Relaxed structures from a DFT study of the step H2(g) → H* + H* (at an adatom and the nearest rest atom (bare Ga and bare Ga)) on clean GaN(0001)-2×2 with Ga adatoms

They can include metastable forms, forms that only their symmetry keeps from distorting, and reference structures, such as a clean host or a free molecule. Many lattices were held, and may come from another functional. Learned potentials proposed many of the starting structures, and made any amorphous part.

A slab (3 B, 9 F, 51 Ga, 11 H and 48 N atoms), relaxed in r2SCAN+rVV10 with the first 45 atoms held:
122
Lattice="11.0051 0 0 -5.5026 9.5307 0 0 0 22" pbc="T T F"
F 3.091 1.156 4.75
F 8.459 2.099 4.75
F -0.544 3.099 4.75
F -2.412 4.332 4.75
F 2.956 5.276 4.75
F 4.958 6.276 4.75
F 3.091 7.509 4.75
F -2.546 8.453 4.75
F -0.544 9.453 4.75
B 3.668 0 5.207
B -1.834 3.177 5.207
B 3.668 6.354 5.207
H 9.171 0 5.737
H 0.917 1.588 5.737
H 6.42 1.588 5.737
H 3.668 3.177 5.737
H 0.917 4.765 5.737
H 6.42 4.765 5.737
H -1.834 6.354 5.737
H -4.585 7.942 5.737
H 0.917 7.942 5.737
N 3.668 0 6.747
N 9.171 0 6.747
N 0.917 1.588 6.747
N 6.42 1.588 6.747
N -1.834 3.177 6.747
N 3.668 3.177 6.747
N 0.917 4.765 6.747
N 6.42 4.765 6.747
N -1.834 6.354 6.747
N 3.668 6.354 6.747
N -4.585 7.942 6.747
N 0.917 7.942 6.747
Ga 1.834 0 7.385
Ga 7.337 0 7.385
Ga -0.917 1.588 7.385
Ga 4.586 1.588 7.385
Ga 1.834 3.177 7.385
Ga 7.337 3.177 7.385
Ga -0.917 4.765 7.385
Ga 4.585 4.765 7.385
Ga -3.668 6.354 7.385
Ga 1.834 6.354 7.385
Ga -0.917 7.942 7.385
Ga 4.585 7.942 7.385
N 1.825 0.005 9.327
N -0.909 1.583 9.325
N 4.587 1.594 9.335
N 1.834 3.173 9.321
N 7.329 3.181 9.334
N -0.913 4.77 9.329
N 4.593 4.757 9.335
N 1.824 6.358 9.333
N 7.334 6.351 9.323
N -0.908 7.939 9.334
N 4.588 7.95 9.329
N 1.833 9.527 9.326
Ga 9.175 0.008 9.985
Ga 0.914 1.588 10.001
Ga 6.421 1.59 9.977
Ga -1.829 3.17 9.966
Ga 3.663 3.177 9.989
Ga 0.921 4.762 9.982
Ga 6.42 4.766 10.002
Ga -1.832 6.355 9.973
Ga 3.668 6.353 9.958
Ga -4.584 7.949 9.98
Ga 0.918 7.942 10.006
Ga -1.843 9.529 9.967
N 9.174 0.013 11.921
N 0.91 1.591 11.944
N 6.426 1.588 11.922
N -1.828 3.165 11.909
N 3.657 3.174 11.936
N 0.925 4.754 11.916
N 3.667 6.347 11.903
N -1.836 6.359 11.909
N -4.581 7.951 11.913
N -1.85 9.527 11.917
N 6.424 4.772 11.973
N 0.921 7.942 11.978
Ga 4.586 1.575 12.542
Ga 1.817 0.005 12.611
Ga 7.364 0.025 12.583
Ga -0.916 1.591 12.633
Ga 1.815 3.171 12.618
Ga 7.366 3.158 12.568
Ga -0.917 4.762 12.557
Ga 4.558 4.77 12.569
Ga 1.853 6.315 12.579
Ga -3.65 6.396 12.58
Ga -0.95 7.942 12.572
Ga 4.584 7.943 12.557
N -0.917 4.772 14.431
N 4.575 7.933 14.431
N 4.588 1.58 14.463
N 7.359 3.17 14.548
N 1.852 6.323 14.549
N -3.648 6.395 14.549
N -3.693 9.529 14.549
N 7.346 0.03 14.564
N 10.078 1.59 14.568
N 1.827 3.177 14.563
N 4.567 4.761 14.562
N -0.946 7.946 14.554
Ga 6.435 4.789 14.86
Ga 0.923 7.932 14.859
Ga 3.654 3.148 15.124
Ga -1.895 9.527 15.211
Ga 0.897 1.586 15.323
Ga 6.433 1.62 15.252
Ga -1.794 3.188 15.305
Ga 0.893 4.753 15.303
Ga -1.822 6.329 15.33
Ga 3.673 6.382 15.337
Ga 6.388 7.958 15.298
Ga 3.701 9.524 15.303
H 3.859 2.852 16.788
H 0.975 1.591 16.873
Ga 4.741 1.254 16.986
Ga -0.908 4.759 16.967
Ga 4.593 7.958 16.968

A slab (3 B, 9 F, 51 Ga, 11 H and 48 N atoms), relaxed in rev-vdW-DF2 with the first 45 atoms held:
122
Lattice="11.0051 0 0 -5.5026 9.5307 0 0 0 22" pbc="T T F"
F 3.091 1.156 4.75
F 8.459 2.099 4.75
F -0.544 3.099 4.75
F -2.412 4.332 4.75
F 2.956 5.276 4.75
F 4.958 6.276 4.75
F 3.091 7.509 4.75
F -2.546 8.453 4.75
F -0.544 9.453 4.75
B 3.668 0 5.207
B -1.834 3.177 5.207
B 3.668 6.354 5.207
H 9.171 0 5.737
H 0.917 1.588 5.737
H 6.42 1.588 5.737
H 3.668 3.177 5.737
H 0.917 4.765 5.737
H 6.42 4.765 5.737
H -1.834 6.354 5.737
H -4.585 7.942 5.737
H 0.917 7.942 5.737
N 3.668 0 6.747
N 9.171 0 6.747
N 0.917 1.588 6.747
N 6.42 1.588 6.747
N -1.834 3.177 6.747
N 3.668 3.177 6.747
N 0.917 4.765 6.747
N 6.42 4.765 6.747
N -1.834 6.354 6.747
N 3.668 6.354 6.747
N -4.585 7.942 6.747
N 0.917 7.942 6.747
Ga 1.834 0 7.385
Ga 7.337 0 7.385
Ga -0.917 1.588 7.385
Ga 4.586 1.588 7.385
Ga 1.834 3.177 7.385
Ga 7.337 3.177 7.385
Ga -0.917 4.765 7.385
Ga 4.585 4.765 7.385
Ga -3.668 6.354 7.385
Ga 1.834 6.354 7.385
Ga -0.917 7.942 7.385
Ga 4.585 7.942 7.385
N 1.825 0.005 9.339
N -0.909 1.583 9.338
N 4.587 1.594 9.346
N 1.834 3.173 9.333
N 7.33 3.18 9.346
N -0.913 4.769 9.34
N 4.592 4.757 9.346
N 1.825 6.356 9.344
N 7.334 6.352 9.334
N -0.91 7.939 9.345
N 4.588 7.95 9.341
N 1.834 9.528 9.337
Ga 9.176 0.007 10.012
Ga 0.914 1.588 10.027
Ga 6.421 1.589 10.001
Ga -1.829 3.171 9.994
Ga 3.663 3.176 10.014
Ga 0.919 4.761 10.009
Ga 6.42 4.766 10.023
Ga -1.832 6.353 10
Ga 3.669 6.354 9.985
Ga -4.585 7.949 10.007
Ga 0.918 7.941 10.025
Ga -1.842 9.529 9.993
N -1.826 3.166 11.948
N 3.669 6.349 11.941
N -1.835 6.355 11.948
N 9.176 0.011 11.96
N 0.911 1.591 11.982
N 6.425 1.588 11.958
N 3.657 3.172 11.975
N 0.923 4.753 11.955
N 6.423 4.772 12.003
N 0.92 7.942 12.006
N -4.583 7.952 11.952
N -1.85 9.527 11.955
Ga 7.362 0.023 12.626
Ga 4.587 1.575 12.597
Ga 7.365 3.16 12.612
Ga -0.916 4.762 12.617
Ga 4.559 4.769 12.617
Ga 1.852 6.317 12.622
Ga -3.653 6.393 12.625
Ga -0.948 7.941 12.616
Ga 4.584 7.943 12.617
Ga 1.817 0.005 12.661
Ga -0.915 1.591 12.684
Ga 1.817 3.171 12.673
N 4.59 1.578 14.532
N -0.915 4.772 14.504
N 4.575 7.935 14.505
N 1.805 0.003 14.61
N 7.346 0.033 14.621
N 10.08 1.591 14.63
N 1.828 3.175 14.626
N 7.359 3.172 14.604
N 4.564 4.762 14.62
N 1.855 6.323 14.603
N -3.646 6.397 14.606
N -0.947 7.946 14.611
Ga 6.434 4.791 14.937
Ga 0.924 7.932 14.929
Ga 3.656 3.149 15.209
Ga 6.433 1.624 15.329
Ga -1.896 9.529 15.276
Ga 0.897 1.589 15.398
Ga -1.797 3.188 15.38
Ga 0.9 4.757 15.376
Ga -1.823 6.331 15.415
Ga 3.673 6.379 15.42
Ga 6.391 7.956 15.374
Ga 3.697 9.527 15.378
H 3.854 2.869 16.871
H 0.968 1.59 16.959
Ga 4.756 1.222 17.115
Ga -0.902 4.754 17.085
Ga 4.595 7.964 17.086

A slab (3 B, 9 F, 51 Ga, 11 H and 48 N atoms), relaxed in PBEsol with the first 45 atoms held:
122
Lattice="11.0051 0 0 -5.5026 9.5307 0 0 0 22" pbc="T T F"
F 3.091 1.156 4.75
F 8.459 2.099 4.75
F -0.544 3.099 4.75
F -2.412 4.332 4.75
F 2.956 5.276 4.75
F 4.958 6.276 4.75
F 3.091 7.509 4.75
F -2.546 8.453 4.75
F -0.544 9.453 4.75
B 3.668 0 5.207
B -1.834 3.177 5.207
B 3.668 6.354 5.207
H 9.171 0 5.737
H 0.917 1.588 5.737
H 6.42 1.588 5.737
H 3.668 3.177 5.737
H 0.917 4.765 5.737
H 6.42 4.765 5.737
H -1.834 6.354 5.737
H -4.585 7.942 5.737
H 0.917 7.942 5.737
N 3.668 0 6.747
N 9.171 0 6.747
N 0.917 1.588 6.747
N 6.42 1.588 6.747
N -1.834 3.177 6.747
N 3.668 3.177 6.747
N 0.917 4.765 6.747
N 6.42 4.765 6.747
N -1.834 6.354 6.747
N 3.668 6.354 6.747
N -4.585 7.942 6.747
N 0.917 7.942 6.747
Ga 1.834 0 7.385
Ga 7.337 0 7.385
Ga -0.917 1.588 7.385
Ga 4.586 1.588 7.385
Ga 1.834 3.177 7.385
Ga 7.337 3.177 7.385
Ga -0.917 4.765 7.385
Ga 4.585 4.765 7.385
Ga -3.668 6.354 7.385
Ga 1.834 6.354 7.385
Ga -0.917 7.942 7.385
Ga 4.585 7.942 7.385
N 1.825 0.005 9.326
N -0.909 1.582 9.324
N 4.587 1.594 9.334
N 1.834 3.173 9.32
N 7.329 3.181 9.333
N -0.913 4.769 9.328
N 4.593 4.757 9.334
N 1.824 6.357 9.332
N 7.334 6.351 9.322
N -0.909 7.939 9.333
N 4.588 7.95 9.329
N 1.833 9.528 9.325
Ga 9.175 0.007 9.986
Ga 0.914 1.588 10.002
Ga 6.421 1.59 9.977
Ga -1.829 3.17 9.967
Ga 3.663 3.177 9.989
Ga 0.92 4.761 9.983
Ga 6.42 4.766 10
Ga -1.832 6.354 9.974
Ga 3.668 6.354 9.959
Ga -4.584 7.949 9.981
Ga 0.917 7.941 10.003
Ga -1.843 9.529 9.967
N 9.174 0.013 11.921
N 0.911 1.591 11.945
N 6.426 1.588 11.921
N -1.827 3.166 11.909
N 3.656 3.173 11.937
N 0.925 4.753 11.917
N 3.668 6.348 11.903
N -1.836 6.358 11.91
N -4.581 7.952 11.914
N -1.85 9.527 11.917
N 6.423 4.772 11.971
N 0.92 7.942 11.974
Ga 4.586 1.576 12.544
Ga 1.817 0.006 12.612
Ga 7.364 0.024 12.579
Ga -0.916 1.591 12.633
Ga 1.816 3.17 12.622
Ga 7.366 3.158 12.565
Ga -0.917 4.762 12.56
Ga 4.557 4.769 12.569
Ga 1.852 6.316 12.575
Ga -3.651 6.396 12.578
Ga -0.95 7.942 12.57
Ga 4.584 7.943 12.561
N -0.915 4.771 14.433
N 4.576 7.936 14.433
N 1.807 0.001 14.549
N 4.588 1.579 14.463
N 7.359 3.172 14.547
N 1.853 6.324 14.547
N -3.647 6.395 14.549
N 7.345 0.031 14.564
N 10.08 1.591 14.567
N 1.829 3.175 14.566
N 4.567 4.761 14.563
N -0.946 7.947 14.555
Ga 0.923 7.933 14.85
Ga 6.435 4.79 14.855
Ga 3.656 3.147 15.124
Ga 6.434 1.622 15.248
Ga -1.898 9.528 15.206
Ga 0.896 1.587 15.327
Ga -1.794 3.187 15.302
Ga 0.898 4.754 15.299
Ga -1.821 6.328 15.329
Ga 3.674 6.383 15.334
Ga 6.39 7.959 15.296
Ga 3.7 9.528 15.3
H 3.855 2.859 16.792
H 0.965 1.589 16.882
Ga 4.742 1.252 16.985
Ga -0.905 4.755 16.97
Ga 4.594 7.962 16.97
